Relaxed crystal structures

MgCu2Au5 (P4/mmm), relaxed in r2SCAN:
{"group": "P4/mmm", "cell": {"a": 4.11, "c": 7.533}, "sites": [["Mg", "1a", 0, 0, 0], ["Au", "1c", 0.5, 0.5, 0], ["Au", "4i", 0, 0.5, 0.2713], ["Cu", "1b", 0, 0, 0.5], ["Cu", "1d", 0.5, 0.5, 0.5]]}

MgCuAu8 (P4/m), relaxed in r2SCAN:
{"group": "P4/m", "cell": {"a": 6.506, "c": 3.997}, "sites": [["Mg", "1a", 0, 0, 0], ["Cu", "1d", 0.5, 0.5, 0.5], ["Au", "4j", 0.209, 0.3986, 0], ["Au", "4k", 0.7011, 0.8997, 0.5]]}

MgCu3Au6 (P4/mmm), relaxed in r2SCAN:
{"group": "P4/mmm", "cell": {"a": 4.075, "c": 18.795}, "sites": [["Cu", "1a", 0, 0, 0], ["Cu", "1c", 0.5, 0.5, 0], ["Au", "4i", 0, 0.5, 0.0932], ["Mg", "2g", 0, 0, 0.2033], ["Au", "2h", 0.5, 0.5, 0.203], ["Au", "4i", 0, 0.5, 0.3131], ["Cu", "2g", 0, 0, 0.4072], ["Cu", "2h", 0.5, 0.5, 0.4063], ["Au", "2e", 0, 0.5, 0.5]]}
